Relaxed structures from a DFT study of Cr on Co's site in Co (Fm-3m)

They can include metastable forms and reference structures, such as a clean host or a free molecule. Learned potentials proposed many of the starting structures, and made any amorphous part.

A periodic cell (Co107Cr, net moment 177.3 μB), relaxed in RPBE:
108
Lattice="0 -10.6665 0 -10.6665 0 0 0 0 -10.6665" pbc="T T T"
Co -5.333 -8.889 -10.665
Co 0 -3.555 -10.665
Co -5.333 -10.665 -8.889
Co -7.115 -8.889 -8.889
Co -3.552 -8.889 -8.889
Cr 0 -8.889 -8.889
Co -8.878 -7.1 -8.889
Co -5.333 -7.113 -8.889
Co -1.789 -7.1 -8.889
Co -7.107 -5.33 -8.889
Co -3.559 -5.33 -8.889
Co 0 -5.337 -8.889
Co -8.89 -3.555 -8.889
Co -5.333 -3.555 -8.889
Co -1.776 -3.555 -8.889
Co -7.107 -1.781 -8.889
Co -3.559 -1.781 -8.889
Co 0 -1.774 -8.889
Co -8.878 -0.011 -8.889
Co -1.789 -0.011 -8.889
Co -8.878 -8.889 -7.1
Co -5.333 -8.889 -7.113
Co -1.789 -8.889 -7.1
Co -7.11 -7.11 -7.11
Co -3.556 -7.11 -7.11
Co 0 -7.1 -7.1
Co -8.888 -5.332 -7.11
Co -5.333 -5.334 -7.11
Co -1.778 -5.332 -7.11
Co -7.111 -3.555 -7.11
Co -3.555 -3.555 -7.11
Co 0 -3.555 -7.113
Co -8.888 -1.779 -7.11
Co -5.333 -1.777 -7.11
Co -1.778 -1.779 -7.11
Co -7.11 -0.001 -7.11
Co -3.556 -0.001 -7.11
Co 0 -0.011 -7.1
Co -7.107 -8.889 -5.33
Co -3.559 -8.889 -5.33
Co 0 -8.889 -5.337
Co -8.888 -7.11 -5.332
Co -5.333 -7.11 -5.334
Co -1.778 -7.11 -5.332
Co -7.111 -5.333 -5.333
Co -3.556 -5.333 -5.333
Co 0 -5.33 -5.33
Co -8.887 -3.555 -5.334
Co -5.333 -3.555 -5.333
Co -1.779 -3.555 -5.334
Co -7.111 -1.778 -5.333
Co -3.556 -1.778 -5.333
Co 0 -1.781 -5.33
Co -8.888 -0.001 -5.332
Co -5.333 -0.001 -5.334
Co -1.778 -0.001 -5.332
Co 0 -10.665 -3.555
Co -8.89 -8.889 -3.555
Co -5.333 -8.889 -3.555
Co -1.776 -8.889 -3.555
Co -7.111 -7.11 -3.555
Co -3.555 -7.11 -3.555
Co 0 -7.113 -3.555
Co -8.887 -5.334 -3.555
Co -5.333 -5.333 -3.555
Co -1.779 -5.334 -3.555
Co -7.111 -3.555 -3.555
Co -3.555 -3.555 -3.555
Co 0 -3.555 -3.555
Co -8.887 -1.777 -3.555
Co -5.333 -1.778 -3.555
Co -1.779 -1.777 -3.555
Co -7.111 -0.001 -3.555
Co -3.555 -0.001 -3.555
Co -7.107 -8.889 -1.781
Co -3.559 -8.889 -1.781
Co 0 -8.889 -1.774
Co -8.888 -7.11 -1.779
Co -5.333 -7.11 -1.777
Co -1.778 -7.11 -1.779
Co -7.111 -5.333 -1.778
Co -3.556 -5.333 -1.778
Co 0 -5.33 -1.781
Co -8.887 -3.555 -1.777
Co -5.333 -3.555 -1.778
Co -1.779 -3.555 -1.777
Co -7.111 -1.778 -1.778
Co -3.556 -1.778 -1.778
Co 0 -1.781 -1.781
Co -8.888 -0.001 -1.779
Co -5.333 -0.001 -1.777
Co -1.778 -0.001 -1.779
Co -8.878 -8.889 -0.011
Co -1.789 -8.889 -0.011
Co -7.11 -7.11 -0.001
Co -3.556 -7.11 -0.001
Co 0 -7.1 -0.011
Co -8.888 -5.332 -0.001
Co -5.333 -5.334 -0.001
Co -1.778 -5.332 -0.001
Co -7.111 -3.555 -0.001
Co -3.555 -3.555 -0.001
Co -8.888 -1.779 -0.001
Co -5.333 -1.777 -0.001
Co -1.778 -1.779 -0.001
Co -7.11 -0.001 -0.001
Co -3.556 -0.001 -0.001
Co 0 -0.011 -0.011

A periodic cell (Co107Cr, net moment 167.7 μB), relaxed in PBEsol:
108
Lattice="0 -10.3999 0 -10.3999 0 0 0 0 -10.3999" pbc="T T T"
Co -5.2 -8.667 -10.399
Co 0 -3.467 -10.399
Co -5.2 -10.399 -8.667
Co -6.936 -8.667 -8.667
Co -3.464 -8.667 -8.667
Cr 0 -8.667 -8.667
Co -8.663 -6.93 -8.667
Co -5.2 -6.934 -8.667
Co -1.736 -6.93 -8.667
Co -6.931 -5.198 -8.667
Co -3.469 -5.198 -8.667
Co 0 -5.203 -8.667
Co -8.668 -3.467 -8.667
Co -5.2 -3.467 -8.667
Co -1.732 -3.467 -8.667
Co -6.931 -1.736 -8.667
Co -3.469 -1.736 -8.667
Co 0 -1.731 -8.667
Co -8.663 -0.003 -8.667
Co -1.736 -0.003 -8.667
Co -8.663 -8.667 -6.93
Co -5.2 -8.667 -6.934
Co -1.736 -8.667 -6.93
Co -6.934 -6.934 -6.934
Co -3.466 -6.934 -6.934
Co 0 -6.93 -6.93
Co -8.667 -5.2 -6.934
Co -5.2 -5.201 -6.933
Co -1.733 -5.2 -6.934
Co -6.934 -3.467 -6.933
Co -3.466 -3.467 -6.933
Co 0 -3.467 -6.934
Co -8.667 -1.733 -6.934
Co -5.2 -1.733 -6.933
Co -1.733 -1.733 -6.934
Co -6.934 0 -6.934
Co -3.466 0 -6.934
Co 0 -0.003 -6.93
Co -6.931 -8.667 -5.198
Co -3.469 -8.667 -5.198
Co 0 -8.667 -5.203
Co -8.667 -6.934 -5.2
Co -5.2 -6.933 -5.201
Co -1.733 -6.934 -5.2
Co -6.934 -5.2 -5.2
Co -3.466 -5.2 -5.2
Co 0 -5.198 -5.198
Co -8.666 -3.467 -5.201
Co -5.2 -3.467 -5.201
Co -1.734 -3.467 -5.201
Co -6.934 -1.733 -5.2
Co -3.466 -1.733 -5.2
Co 0 -1.736 -5.198
Co -8.667 0 -5.2
Co -5.2 0 -5.201
Co -1.733 0 -5.2
Co 0 -10.399 -3.467
Co -8.668 -8.667 -3.467
Co -5.2 -8.667 -3.467
Co -1.732 -8.667 -3.467
Co -6.934 -6.933 -3.467
Co -3.466 -6.933 -3.467
Co 0 -6.934 -3.467
Co -8.666 -5.201 -3.467
Co -5.2 -5.201 -3.467
Co -1.734 -5.201 -3.467
Co -6.934 -3.467 -3.467
Co -3.466 -3.467 -3.467
Co 0 -3.467 -3.467
Co -8.666 -1.733 -3.467
Co -5.2 -1.733 -3.467
Co -1.734 -1.733 -3.467
Co -6.934 0 -3.467
Co -3.466 0 -3.467
Co -6.931 -8.667 -1.736
Co -3.469 -8.667 -1.736
Co 0 -8.667 -1.731
Co -8.667 -6.934 -1.733
Co -5.2 -6.933 -1.733
Co -1.733 -6.934 -1.733
Co -6.934 -5.2 -1.733
Co -3.466 -5.2 -1.733
Co 0 -5.198 -1.736
Co -8.666 -3.467 -1.733
Co -5.2 -3.467 -1.733
Co -1.734 -3.467 -1.733
Co -6.934 -1.733 -1.733
Co -3.466 -1.733 -1.733
Co 0 -1.736 -1.736
Co -8.667 0 -1.733
Co -5.2 0 -1.733
Co -1.733 0 -1.733
Co -8.663 -8.667 -0.003
Co -1.736 -8.667 -0.003
Co -6.934 -6.934 0
Co -3.466 -6.934 0
Co 0 -6.93 -0.003
Co -8.667 -5.2 0
Co -5.2 -5.201 0
Co -1.733 -5.2 0
Co -6.934 -3.467 0
Co -3.466 -3.467 0
Co -8.667 -1.733 0
Co -5.2 -1.733 0
Co -1.733 -1.733 0
Co -6.934 0 0
Co -3.466 0 0
Co 0 -0.003 -0.003
